Relaxed structures from a DFT study of the etch step (*Si)SiH2F + HF(g) → *SiH + SiH2F2(g) (HF breaking the last Si-Si back bond) on Si(111), with one H on each top Si atom

They can include metastable forms and reference structures, such as a clean host or a free molecule. Learned potentials proposed many of the starting structures, and made any amorphous part.

A slab (2 F, 20 H and 55 Si atoms), relaxed in r2SCAN+rVV10 with the first 27 atoms held:
77
Lattice="11.531 0 0 -5.7655 9.9861 0 0 0 27.5" pbc="T T F"
H 1.922 1.11 6
H 5.765 1.11 6
H 9.609 1.11 6
H 0 4.438 6
H 3.844 4.438 6
H 7.687 4.438 6
H -1.922 7.767 6
H 1.922 7.767 6
H 5.766 7.767 6
Si 1.922 1.11 7.496
Si 5.765 1.11 7.496
Si 9.609 1.11 7.496
Si 0 4.438 7.496
Si 3.844 4.438 7.496
Si 7.687 4.438 7.496
Si -1.922 7.767 7.496
Si 1.922 7.767 7.496
Si 5.766 7.767 7.496
Si 0 0 8.28
Si 3.844 0 8.28
Si 7.687 0 8.28
Si -1.922 3.329 8.28
Si 1.922 3.329 8.28
Si 5.766 3.329 8.28
Si -3.844 6.657 8.28
Si 0 6.657 8.28
Si 3.844 6.657 8.28
Si -0.001 0 10.63
Si 7.688 0.004 10.632
Si 1.92 3.327 10.629
Si 5.769 3.326 10.631
Si 9.606 3.326 10.632
Si -3.841 6.658 10.627
Si 0.002 6.656 10.627
Si 3.844 6.659 10.629
Si -1.921 9.983 10.627
Si -0.001 2.219 11.418
Si 3.844 2.216 11.407
Si 7.687 2.219 11.438
Si -1.919 5.547 11.411
Si 1.924 5.546 11.415
Si 5.768 5.548 11.408
Si -3.844 8.876 11.415
Si 0.003 8.875 11.412
Si 3.843 8.877 11.418
Si -0.005 2.216 13.77
Si 3.843 2.208 13.755
Si 7.687 2.219 13.8
Si -1.919 5.549 13.759
Si 1.917 5.55 13.769
Si 5.774 5.553 13.757
Si -3.841 8.875 13.766
Si 0 8.874 13.76
Si 3.844 8.882 13.77
Si 1.92 1.108 14.527
Si 5.758 1.101 14.535
Si -0.002 4.435 14.531
Si 3.851 4.433 14.508
Si 7.693 4.448 14.534
Si -1.919 7.765 14.527
Si 1.923 7.77 14.531
Si 5.765 7.769 14.528
Si 9.612 1.108 14.553
H 1.927 1.105 16.023
H 5.713 1.07 16.026
H 9.636 1.094 16.045
H -0.004 4.44 16.027
H 7.7 4.504 16.025
H -1.916 7.763 16.023
H 1.917 7.77 16.026
H 5.771 7.762 16.024
Si 3.856 4.417 16.844
H 2.733 3.636 17.414
F 5.218 3.693 17.363
H 3.867 5.778 17.433
H 6.739 2.782 17.525
F 7.537 2.307 17.561

A slab (2 F, 20 H and 55 Si atoms), relaxed in r2SCAN+rVV10 with the first 27 atoms held:
77
Lattice="11.531 0 0 -5.7655 9.9861 0 0 0 27.5" pbc="T T F"
H 1.922 1.11 6
H 5.765 1.11 6
H 9.609 1.11 6
H 0 4.438 6
H 3.844 4.438 6
H 7.687 4.438 6
H -1.922 7.767 6
H 1.922 7.767 6
H 5.766 7.767 6
Si 1.922 1.11 7.496
Si 5.765 1.11 7.496
Si 9.609 1.11 7.496
Si 0 4.438 7.496
Si 3.844 4.438 7.496
Si 7.687 4.438 7.496
Si -1.922 7.767 7.496
Si 1.922 7.767 7.496
Si 5.766 7.767 7.496
Si 0 0 8.28
Si 3.844 0 8.28
Si 7.687 0 8.28
Si -1.922 3.329 8.28
Si 1.922 3.329 8.28
Si 5.766 3.329 8.28
Si -3.844 6.657 8.28
Si 0 6.657 8.28
Si 3.844 6.657 8.28
Si 0 -0.001 10.63
Si -1.921 3.33 10.628
Si 1.922 3.327 10.63
Si 5.765 3.328 10.63
Si -3.843 6.659 10.629
Si -0.002 6.659 10.628
Si 3.844 6.658 10.63
Si -1.921 9.984 10.629
Si 1.923 9.985 10.63
Si 0 2.219 11.414
Si 3.845 2.216 11.418
Si 7.69 2.219 11.412
Si -1.922 5.548 11.416
Si 1.92 5.548 11.411
Si 5.767 5.548 11.416
Si -3.843 8.877 11.418
Si 0.001 8.876 11.417
Si 3.845 8.876 11.421
Si 0.001 2.217 13.764
Si 3.843 2.205 13.772
Si 7.693 2.218 13.76
Si 1.915 5.55 13.761
Si -1.921 5.552 13.768
Si 5.773 5.551 13.769
Si -3.843 8.875 13.768
Si 0.002 8.872 13.769
Si 3.846 8.874 13.774
Si 1.915 1.105 14.539
Si 5.778 1.106 14.527
Si 9.612 1.108 14.53
Si -0.003 4.435 14.528
Si 3.843 4.435 14.51
Si 7.692 4.435 14.53
Si -1.921 7.769 14.537
Si 1.924 7.765 14.536
Si 5.769 7.768 14.54
H 1.903 1.11 16.031
H 5.808 1.102 16.02
H 9.609 1.115 16.025
H -0.005 4.436 16.023
H 7.691 4.431 16.026
H -1.92 7.766 16.032
H 1.92 7.757 16.031
H 5.778 7.771 16.033
Si 3.806 4.401 16.844
H 4.897 3.527 17.383
H 2.519 3.911 17.394
F 4.072 5.869 17.43
F 3.867 1.062 17.924
H 4.378 1.835 17.895

A slab (2 F, 20 H and 55 Si atoms), relaxed in r2SCAN+rVV10 with the first 27 atoms held:
77
Lattice="11.531 0 0 -5.7655 9.9861 0 0 0 27.5" pbc="T T F"
H 1.922 1.11 6
H 5.765 1.11 6
H 9.609 1.11 6
H 0 4.438 6
H 3.844 4.438 6
H 7.687 4.438 6
H -1.922 7.767 6
H 1.922 7.767 6
H 5.766 7.767 6
Si 1.922 1.11 7.496
Si 5.765 1.11 7.496
Si 9.609 1.11 7.496
Si 0 4.438 7.496
Si 3.844 4.438 7.496
Si 7.687 4.438 7.496
Si -1.922 7.767 7.496
Si 1.922 7.767 7.496
Si 5.766 7.767 7.496
Si 0 0 8.28
Si 3.844 0 8.28
Si 7.687 0 8.28
Si -1.922 3.329 8.28
Si 1.922 3.329 8.28
Si 5.766 3.329 8.28
Si -3.844 6.657 8.28
Si 0 6.657 8.28
Si 3.844 6.657 8.28
Si 3.843 0.001 10.628
Si 7.688 0.003 10.629
Si 1.925 3.331 10.633
Si 5.766 3.329 10.631
Si 9.606 3.326 10.628
Si 0.007 6.656 10.628
Si 3.843 6.655 10.634
Si 7.682 6.659 10.627
Si -5.764 9.983 10.626
Si 0.001 2.217 11.406
Si 3.846 2.218 11.421
Si 7.686 2.22 11.426
Si 1.924 5.546 11.438
Si 5.766 5.546 11.424
Si -1.922 5.551 11.395
Si -3.842 8.877 11.416
Si 0.001 8.876 11.405
Si 3.845 8.876 11.412
Si -1.941 5.559 13.737
Si 0 8.882 13.749
Si 0 2.201 13.754
Si 3.848 2.227 13.773
Si 7.684 2.221 13.782
Si 5.759 5.544 13.779
Si 1.927 5.559 13.804
Si -3.844 8.876 13.768
Si 3.846 8.878 13.761
Si 1.928 1.11 14.53
Si 5.764 1.102 14.538
Si 9.608 1.107 14.531
Si -0.024 4.431 14.472
Si 7.692 4.444 14.537
Si -1.915 7.77 14.52
Si 1.92 7.791 14.537
Si 5.764 7.767 14.532
Si 3.841 4.438 14.578
H 1.91 1.11 16.025
H 5.762 1.052 16.029
H 9.626 1.105 16.026
H -0.121 4.376 15.98
H 7.754 4.477 16.026
H -1.907 7.753 16.015
H 1.922 7.841 16.027
H 5.763 7.777 16.027
Si 4.097 4.272 16.914
H 0.91 5.145 16.855
F 5.52 3.527 17.079
F 1.596 5.569 17.332
H 3.097 3.388 17.551
H 4.224 5.572 17.605

A molecule (2 F, 2 H and 1 Si atoms), relaxed in r2SCAN+rVV10:
5
pbc="F F F"
Si 0.025 0 0.049
H 1.489 0.015 0.197
H -0.718 0.001 1.319
F -0.385 -1.287 -0.775
F -0.41 1.27 -0.79
